Relaxed structures: amorphous Ge40As22Te38

A learned potential made each cell by melting and quenching, and DFT then relaxed it at 0 K.

A cell of the glass, with its volume free (22 As, 40 Ge and 38 Te atoms), relaxed in r2SCAN+rVV10:
100
Lattice="14.327 0 0 0 14.327 0 0 0 14.327" pbc="T T T"
As 2.794 1.888 -0.001
Ge 6.991 9.321 0.009
Ge 10.248 10.989 0.158
Te 9.452 8.263 0.362
As 6.881 1.738 0.543
Te 9.925 4.092 0.464
As 0.975 5.114 0.478
Ge 0.683 0.509 0.561
As 6.099 13.742 0.772
Ge 9.338 1.503 1.257
Ge 12.381 10.181 1.501
Te 13.058 2.024 1.827
Ge 0.724 12.606 1.767
As 2.807 5.658 2.115
Ge 13.477 8.009 2.214
Ge 2.596 8.153 2.228
As 5.668 2.931 2.316
As 3.408 1.897 2.406
As 6.579 10.033 2.359
Ge 14.026 4.514 2.472
Ge 4.427 13.99 2.578
Ge 8.639 8.718 2.814
As 12.127 6.027 2.96
Te 2.86 11.971 3.104
As 5.66 6.041 3.209
Ge 4.901 8.414 3.21
Te 12.977 12.1 3.225
Te 9.113 13.237 3.704
As 0.849 8.72 3.891
As 1.629 4.571 4.013
Te 8.241 6.326 3.963
Te 10.52 9.687 4.235
Ge 6.546 2.079 4.461
Ge 8.866 1.245 4.747
Te 0.134 1.024 4.865
Te 10.758 3.039 4.86
Ge 0.78 6.599 5.11
Te 5.301 14.132 5.051
Ge 7.234 12.002 5.26
As 4.668 5.335 5.389
Te 12.552 6.119 5.532
Te 4.543 9.327 5.617
As 6.445 3.792 6.244
Ge 8.685 9.924 6.302
Ge 12.464 1.653 6.396
Ge 7.929 7.485 6.354
Ge 1.991 13.988 6.374
Te 2.836 2.245 6.617
Ge 5.498 7.178 6.824
Te 11.459 13.536 6.863
Ge 9.129 0.47 7.131
As 0.378 10.983 7.415
Te 1.789 6.984 7.472
Ge 13.785 8.61 7.522
As 5.19 2.358 7.826
Te 7.537 12.943 7.833
Te 9.279 5.826 7.899
Te 10.818 9.854 7.985
As 0.203 4.247 8.056
Ge 2.669 10.154 8.082
As 13.444 2.038 8.66
Te 6.384 9.802 8.844
Te 3.732 12.644 8.847
Ge 1.417 14.001 8.9
As 4.469 4.274 9.208
Te 9.131 1.819 9.385
Ge 5.156 7.37 9.385
Ge 10.752 7.599 9.529
Ge 2.122 3.62 9.551
Ge 11.705 13.596 9.585
Te 14.048 12.088 9.746
Ge 7.528 6.527 9.949
Ge 10.137 11.526 10.035
Ge 13.864 5.588 10.066
Ge 11.57 2.413 10.228
Te 13.413 8.182 10.224
Te 2.33 9.211 10.629
Ge 8.173 10.125 10.705
Te 1.474 1.478 10.881
Te 11.533 4.938 11.108
Ge 4.204 11.109 11.118
Te 5.525 0.729 11.218
Ge 5.382 3.324 11.316
As 9.054 7.927 11.345
Te 1.65 5.371 11.491
Te 7.809 4.406 11.558
Te 11.541 10.606 12.156
Ge 11.725 1.494 12.566
Te 7.328 11.429 12.842
Te 2.757 12.461 12.933
Te 9.404 0.499 13.03
Te 13.407 13.881 13.012
Te 5.431 7.59 13.232
Ge 4.346 0.072 13.486
Te 4.401 4.325 13.515
As 12.315 3.488 13.954
Ge 6.853 5.457 14.036
Ge 2.031 8.699 14.124
As 14.263 7.263 14.304
Te 0.22 10.745 14.251

A cell of the glass, with its volume free (22 As, 40 Ge and 38 Te atoms), relaxed in r2SCAN+rVV10:
100
Lattice="14.2548 0 0 0 14.2548 0 0 0 14.2548" pbc="T T T"
Ge 13.718 0.809 0.234
As 5.705 4.683 0.327
Te 1.99 4.294 0.984
As 0.497 8.111 0.959
Te 5.906 11.229 1.013
Ge 12.718 9.541 1.167
As 4.29 0.984 1.251
Te 11.208 7.379 1.313
Te 1.1 12.268 1.515
Ge 1.768 0.604 1.626
Te 9.337 4.147 2.114
Ge 6.712 3.791 2.392
Te 7.346 7.816 2.494
Te 11.975 0.286 2.72
Ge 4.309 8.497 2.772
Te 7.915 0.13 2.976
Te 9.541 10.953 3.247
Ge 9.882 1.868 3.251
Te 1.399 8.693 3.387
Ge 5.673 1.689 3.451
Ge 12.026 10.191 3.476
Te 13.072 4.25 3.714
Te 4.593 12.531 3.792
Ge 6.505 5.761 3.857
Te 11.715 7.551 4.047
Ge 1.47 11.396 4.023
As 1.734 0.869 4.078
Ge 13.693 1.723 4.238
Te 2.736 3.295 4.265
Te 4.082 6.425 4.486
As 13.273 11.944 4.649
Ge 8.681 8.764 4.654
Ge 4.818 10.097 4.7
Ge 8.217 12.859 5.319
Ge 9.949 2.317 5.632
Te 8.229 5.725 5.825
Ge 3.928 13.999 5.847
As 6.934 10.326 5.938
Ge 11.917 3.792 6.037
Ge 4.457 2.302 6.324
As 7.758 3.172 6.358
Ge 3.041 10.162 6.517
Te 10.37 14.174 6.55
Te 13.547 1.894 6.842
Ge 13.083 11.062 6.906
Te 6.498 0.016 7.112
Te 0.542 8.984 7.109
Te 1.29 5.271 7.248
Te 11.516 6.074 7.34
Te 10.815 9.864 7.505
Te 2.618 12.482 7.563
Te 5.006 4.969 7.762
As 4.06 8.422 7.961
Ge 6.235 9.477 8.091
As 8.753 3.364 8.625
Te 2.956 1.603 8.671
Te 13.491 12.921 8.714
Ge 8.504 0.798 8.879
Ge 13.582 5.653 8.875
Ge 2.863 4.216 9.079
Te 7.93 7.687 9.195
Ge 4.948 13.627 9.403
Ge 6.661 4.227 9.647
As 6.592 11.33 9.733
Ge 0.753 9.237 9.809
Te 12.758 3.425 10.039
Ge 3.264 8.952 10.194
Ge 11.057 9.978 10.164
Te 10.287 13.438 10.247
Ge 13.359 11.05 10.466
As 6.701 0.752 10.653
As 14.114 7.122 10.76
Ge 8.546 9.956 10.87
As 6.662 6.326 11.057
As 5.591 2.766 11.335
Te 11.581 7.567 11.25
Ge 4.83 10.59 11.282
Ge 4.195 6.971 11.401
As 3.173 4.745 11.545
Ge 10.656 2.481 12.142
Te 9.34 4.873 12.114
Te 3.542 12.742 12.067
Te 1.225 1.117 12.156
Ge 14.228 3.358 12.222
As 8.981 12.346 12.276
As 13.785 11.881 12.73
As 12.299 13.867 12.696
Ge 7.293 14.052 12.776
As 1.185 5.378 12.924
Ge 7.244 3.622 13.033
Te 8.196 8.7 13.162
Ge 5.704 9.49 13.336
As 11.761 10.607 13.437
Te 2.107 9.391 13.582
As 4.107 7.632 13.849
Ge 3.951 2.981 13.882
Ge 5.209 13.425 14.019
Te 8.644 1.621 14.071
Te 12.447 3.239 14.171
As 10.616 12.7 14.158

A cell of the glass, with its volume free (22 As, 40 Ge and 38 Te atoms), relaxed in r2SCAN+rVV10:
100
Lattice="14.4533 0 0 0 14.4533 0 0 0 14.4533" pbc="T T T"
Ge 0.771 13.722 0.113
Te 3.291 6.269 0.162
Te 8.721 3.981 0.537
Ge 10.698 5.659 0.464
As 3.142 13.527 0.686
As 5.361 4.853 0.805
Ge 9.508 13.275 0.941
Ge 3.968 2.815 0.997
Ge 0.137 4.936 1.068
Te 4.001 11.08 1.123
Te 12.303 3.697 1.198
As 10.095 10.927 1.508
As 13.685 0.431 1.635
Ge 1.827 3.402 2.034
Ge 6.24 12.382 2.063
Te 10.694 7.533 2.333
Ge 7.831 7.859 2.487
As 7.953 10.471 2.578
Te 9.671 0.673 2.794
Te 5.011 1.174 2.834
Te 0.059 6.867 2.836
Te 4.644 8.148 2.992
Ge 2.651 14.259 2.971
Ge 4.96 5.545 3.115
As 12.657 13.154 3.108
As 0.852 1.459 3.191
Te 0.057 11.28 3.456
Ge 12.247 5.694 3.807
As 2.946 4.472 4.006
Te 6.887 4.222 4.333
Ge 12.817 0.632 4.737
As 2.018 12.467 4.669
Ge 8.591 11.292 4.822
Ge 8.952 13.768 4.895
Ge 4.665 2.821 5.11
Te 8.223 7.68 5.146
Te 11.014 10.512 5.271
As 3.67 8.498 5.399
Ge 2.446 6.295 5.666
Te 6.861 0.533 5.877
As 0.483 14.02 5.872
Te 14.181 3.665 6.013
Te 12.461 7.402 6.07
Te 2.809 0.924 6.163
Te 10.059 3.975 6.16
Te 6.29 11.178 6.155
Ge 6.028 8.574 6.302
Te 10.95 14.104 6.623
Ge 7.728 5.269 6.808
Ge 0.198 6.117 6.869
Ge 13.441 10.442 7.117
Ge 1.861 2.971 7.43
Te 3.819 4.774 7.379
Ge 10.675 6.129 7.843
Ge 10.221 1.961 7.973
Te 1.646 9.125 8.047
Te 14.328 12.917 8.11
Ge 7.875 0.96 8.253
Ge 12.774 2.345 8.61
Te 3.985 13.157 8.686
Te 6.419 8.235 8.902
As 8.177 13.038 8.956
Ge 7.09 4.144 9.102
As 5.83 2.02 9.188
As 12.317 4.799 9.335
As 0.123 5.788 9.354
Te 12.092 9.441 9.356
Ge 4.17 9.926 9.6
Ge 14.345 8.194 9.782
Te 1.332 2.446 9.878
Ge 5.733 5.937 10.232
Ge 3.201 6.109 10.246
Ge 6.081 13.257 10.194
Ge 2.325 14.309 10.476
As 11.826 12.578 10.556
Te 9.062 3.567 10.805
Te 12.232 0.826 10.991
Te 1.189 11.566 11.094
Ge 9.409 13.125 11.077
As 6.258 0.965 11.391
Ge 11.62 4.325 11.74
Te 3.534 8.329 11.806
Ge 1.009 9.039 11.841
Te 5.664 11.256 11.816
As 4.076 0.367 12.248
As 9.932 0.752 12.348
Te 7.025 6.787 12.334
Ge 2.821 4.812 12.436
Te 11.204 6.792 12.648
Ge 7.207 4.14 12.786
Ge 8.01 11.861 12.782
Te 0.259 5.396 12.877
As 11.874 11.83 12.892
Ge 3.182 2.406 13.14
Te 0.68 1.636 13.297
Ge 14.295 11.848 13.293
Te 9.018 9.726 13.857
As 11.36 14.01 13.984
Te 0.192 9.432 14.287
As 7.302 13.493 14.441

A cell of the glass, with its volume free (22 As, 40 Ge and 38 Te atoms), relaxed in r2SCAN+rVV10:
100
Lattice="14.2541 0 0 0 14.2541 0 0 0 14.2541" pbc="T T T"
Te 10.923 4.331 0.09
Ge 5.89 9.888 0.265
Te 4.567 6.052 0.453
Te 1.139 10.398 0.495
As 6.752 4.665 0.967
As 6.456 12.152 1.15
As 12.268 13.245 1.219
Te 8.826 1.205 1.303
Ge 14.155 2.074 1.614
Ge 5.719 7.941 1.809
Te 2.152 3.298 1.937
Ge 0.271 13.875 1.947
Ge 10.228 9.062 2.019
As 9.693 11.48 1.969
As 12.657 8.748 2.129
Ge 2.956 0.711 2.31
As 7.672 6.543 2.377
Te 12.521 6.165 2.548
Ge 10.933 0.51 2.605
Te 5.655 0.865 2.929
Ge 6.197 3.478 3.057
As 7.53 11.084 3.147
Ge 0.873 10.167 3.24
Te 1.729 7.546 3.306
Te 3.677 11.193 3.365
Te 12.328 2.64 3.548
Ge 4.086 8.553 3.555
Te 8.539 3.515 4.303
Te 4.312 4.657 4.425
As 0.028 13.235 4.351
Te 9.447 8.428 4.547
Te 11.943 11.539 4.471
Ge 10.198 13.495 4.594
Te 2.266 0.929 4.906
Ge 7.539 6.358 4.924
Ge 11.967 7.271 4.999
As 7.944 12.548 5.118
Ge 6.371 0.298 5.439
Ge 13.151 0.968 5.521
Te 5.339 8.075 5.799
As 3.359 11.291 5.973
Ge 4.038 13.654 6.126
Ge 7.281 2.585 6.435
As 10.812 0.705 6.458
Te 11.259 5.181 6.592
As 5.509 4.409 6.742
Te 13.742 8.724 7.228
Ge 5.457 10.421 7.159
Te 1.984 5.895 7.301
Te 14.083 12.328 7.527
As 4.273 2.435 7.608
Te 14.01 2.337 7.7
As 9.615 6.802 7.849
Ge 11.633 13.079 7.765
Te 10.059 10.91 7.875
As 9.044 2.986 8.334
Ge 2.075 3.473 8.304
Ge 13.681 6.362 8.632
Ge 4.31 6.603 8.65
Te 7.363 13.407 8.647
Te 3.223 13.382 8.651
As 7.911 5.175 8.838
Te 3.662 9.356 9.039
Ge 12.123 9.622 9.041
Ge 0.503 14.137 9.476
Ge 7.543 1.535 9.684
As 5.327 2.68 9.856
Te 11.34 3.446 10.135
Te 10.975 7.468 10.077
Te 11.756 13.892 10.217
Ge 9.046 11.951 10.256
Ge 4.152 0.673 10.62
Te 7.458 9.574 10.604
Ge 1.574 3.764 10.748
Ge 12.816 11.433 10.713
Te 0.496 7.952 10.761
Ge 5.096 10.947 10.758
Te 3.646 5.388 11.139
Te 1.139 11.729 11.147
Te 7.926 5.497 11.439
Te 2.119 1.515 12.033
Ge 8.299 1.586 12.036
Ge 13.602 4.315 11.978
Ge 9.693 3.663 12.112
As 5.47 13.519 12.139
Ge 12.982 6.892 12.537
Ge 2.438 7.34 12.594
Te 11.504 10.73 12.832
As 4.022 10.27 12.989
Ge 7.932 9.603 13.194
As 12.118 0.201 13.329
Te 6.018 1.634 13.347
Ge 9.641 0.017 13.405
Ge 1.237 12.957 13.576
As 3.809 12.635 13.749
Ge 12.846 2.603 13.767
Te 0.77 5.712 13.993
Ge 13.222 8.995 13.963
As 8.579 11.903 14.024
Te 9.505 7.739 14.062

A cell of the glass, with its volume free (22 As, 40 Ge and 38 Te atoms), relaxed in r2SCAN+rVV10:
100
Lattice="14.3921 0 0 0 14.3921 0 0 0 14.3921" pbc="T T T"
Ge 11.879 14.092 0.036
Te 1.194 7.686 0.23
Te 10.133 11.132 0.162
As 12.86 2.066 0.415
As 11.132 8.841 0.891
Ge 3.004 5.993 1.302
Ge 0.941 4.317 1.739
As 0.513 1.854 1.822
Te 9.059 7.518 1.837
As 3.235 10.329 1.779
As 5.686 10.548 1.883
Ge 5.563 13.109 2.127
Ge 0.152 11.544 2.22
Te 9.881 2.336 2.273
Ge 7.951 4.34 2.292
Te 5.829 2.456 2.516
Te 12.587 13.248 2.586
Ge 0.515 7.453 2.798
Te 13.244 5.427 2.934
As 2.39 12.365 2.888
Te 8.153 13.014 3.13
Ge 7.91 1.229 3.595
Te 13.762 9.561 3.831
As 2.641 4.264 3.906
As 13.716 1.949 4.013
As 2.577 6.744 4.118
Te 5.951 6.205 4.352
As 0.346 14.198 4.781
Ge 4.985 3.755 4.876
Ge 10.814 2.834 4.989
Te 4.449 9.703 5.107
Te 4.691 13.867 5.13
Te 10.132 5.439 5.213
Ge 1.01 3.211 5.404
Ge 2.789 11.851 5.467
Te 11.152 12.043 5.534
Ge 6.992 12.799 5.516
Ge 8.545 1.857 5.886
Te 8.494 9.329 5.947
Ge 7.727 5.501 6.152
Te 1.194 7.214 6.434
Ge 13.074 13.596 6.509
Te 1.945 1.077 6.56
Ge 6.378 10.698 6.604
As 6.901 3.324 6.992
As 8.481 14.027 7.098
Ge 0.739 4.756 7.295
Te 11.97 8.155 7.265
Te 11.733 1.192 7.557
Ge 3.761 8.347 7.598
Ge 8.063 7.466 7.714
Ge 11.633 10.811 7.765
As 12.835 4.66 8.08
Te 4.25 5.257 8.367
Te 13.807 12.018 8.493
Te 6.355 0.05 8.573
Te 2.959 10.729 8.606
Te 8.92 3.636 8.895
As 13.568 2.439 8.957
As 10.146 7.497 9.08
Ge 5.601 11 9.058
Ge 3.485 1.86 9.156
Ge 2.132 4.006 9.278
Ge 13.915 8.189 9.277
Te 6.3 8.302 9.495
Ge 10.317 9.951 9.681
Ge 7.539 1.785 10.137
As 13.115 5.961 10.141
Te 2.069 14.186 10.289
Ge 6.016 5.254 10.358
Te 8.616 11.621 10.695
Ge 0.954 5.418 10.996
Ge 12.324 2.523 11.116
Te 2.328 7.655 11.145
Te 11.099 0.208 11.214
Te 5.226 2.533 11.25
Te 12.419 9.56 11.343
Ge 10.722 4.46 11.394
As 8.825 7.856 12.042
Ge 4.619 13.785 11.977
As 8.765 0.965 12.109
Ge 4.35 6.18 12.082
Te 4.245 10.935 12.086
Ge 0.946 0.184 12.615
As 14.186 2.401 12.801
Ge 8.329 10.174 12.873
As 13.557 12.91 12.94
Ge 11.096 7.869 13.005
As 9.726 2.936 13.184
Ge 0.582 4.819 13.433
Te 3.332 4.237 13.647
Te 11.962 5.496 13.606
Te 7.473 4.209 13.874
Ge 6.18 11.007 13.908
Te 6.825 13.55 13.941
Ge 7.84 6.839 14.018
Te 5.334 7.639 14.1
As 0.106 11.018 14.139
Ge 2.567 11.478 14.115
Te 3.02 14.13 14.273

A cell of the glass, with its volume free (22 As, 40 Ge and 38 Te atoms), relaxed in r2SCAN+rVV10:
100
Lattice="14.2769 0 0 0 14.2769 0 0 0 14.2769" pbc="T T T"
Te 5.787 8.346 0.006
Ge 9.058 3.969 0.454
Te 10.241 6.293 0.561
Te 5.564 12.311 0.695
Ge 14.012 8.265 0.829
As 1.681 9.849 0.78
Ge 11.188 10.692 0.762
Te 14.188 5.537 1.003
Ge 6.49 1.142 1.393
Ge 3.746 8.57 1.665
As 12.861 12.128 1.895
Te 2.432 13.416 1.881
As 3.063 6.189 1.966
Te 9.147 9.686 2.104
Ge 7.651 3.284 2.386
Te 8.82 13.998 2.442
Te 6.988 5.864 2.558
Ge 4.359 0.746 2.818
As 0.438 10.668 2.843
As 13.033 8.822 3.056
Ge 6.127 11.458 3.106
Te 11.423 4.158 3.352
Ge 4.586 4.763 3.398
Te 13.315 1.529 3.524
As 4.924 9.353 3.736
Ge 1.225 0.196 3.926
Ge 8.542 11.608 3.915
Te 2.746 2.334 4.309
Ge 9.243 3.1 4.255
Te 11.919 11.842 4.317
Te 14.223 7.112 4.656
Te 5.382 13.467 4.79
As 9.263 0.684 4.859
Ge 11.663 0.094 5.026
Ge 7.765 6.451 5.05
Te 10.113 7.64 5.191
Te 2.88 10.021 5.21
Ge 12.034 5.81 5.289
Te 3.834 6.273 5.539
As 0.901 13.053 5.919
Ge 3.309 12.46 6.092
Te 6.271 2.826 6.177
Ge 0.683 2.921 6.222
As 8.411 4.376 6.19
Ge 5.993 8.004 6.159
Te 7.105 10.879 6.974
Ge 13.052 4.377 7.072
As 0.232 0.69 7.365
Ge 12.064 0.21 7.542
Ge 4.662 4.77 7.721
Te 11.103 2.748 7.79
Ge 9.181 9.289 7.962
Te 11.852 11.196 8.065
As 4.867 10.151 8.236
Te 2.152 3.764 8.332
Te 1.047 8.711 8.269
As 4.129 12.512 8.445
Te 7.471 7.065 8.527
Ge 7.903 2.477 8.563
Te 8.33 14.042 8.649
Te 11.521 7.094 9.003
Ge 14.038 5.595 9.096
As 1.799 12.095 9.134
Ge 12.986 9.295 9.387
Ge 1.31 0.194 9.549
Te 5.512 2.628 9.919
Ge 10.745 14.266 9.909
Te 3.914 6.342 10.175
Ge 8.917 10.349 10.309
Te 13.031 3.251 10.37
Ge 2.272 8.298 10.538
Ge 5.447 9.875 10.613
Ge 6.276 13.847 10.638
Ge 2.786 1.908 10.719
As 9.133 4.413 10.944
As 6.31 7.53 10.873
As 10.826 11.824 11.016
Te 13.602 14.133 11.315
As 7.037 11.48 11.478
Ge 2.319 11.893 11.495
Ge 10.033 2.096 11.561
Ge 10.747 6.395 11.604
Ge 12.854 10.375 11.709
Te 0.365 7.243 11.959
Te 8.968 8.468 12.123
As 3.448 9.802 12.08
Ge 6.25 2.927 12.412
Te 3.665 13.976 12.364
Te 0.714 2.909 12.463
Te 7.766 0.794 12.722
As 0.168 12.04 12.703
As 7.688 4.86 12.846
Ge 1.575 5.305 13.23
Ge 12.118 4.921 13.399
Te 10.022 12.499 13.516
As 12.074 8.901 13.587
As 3.956 5.586 14.01
Ge 7.472 10.597 13.996
Te 11.026 2.318 14.066
Te 4.284 2.894 14.222
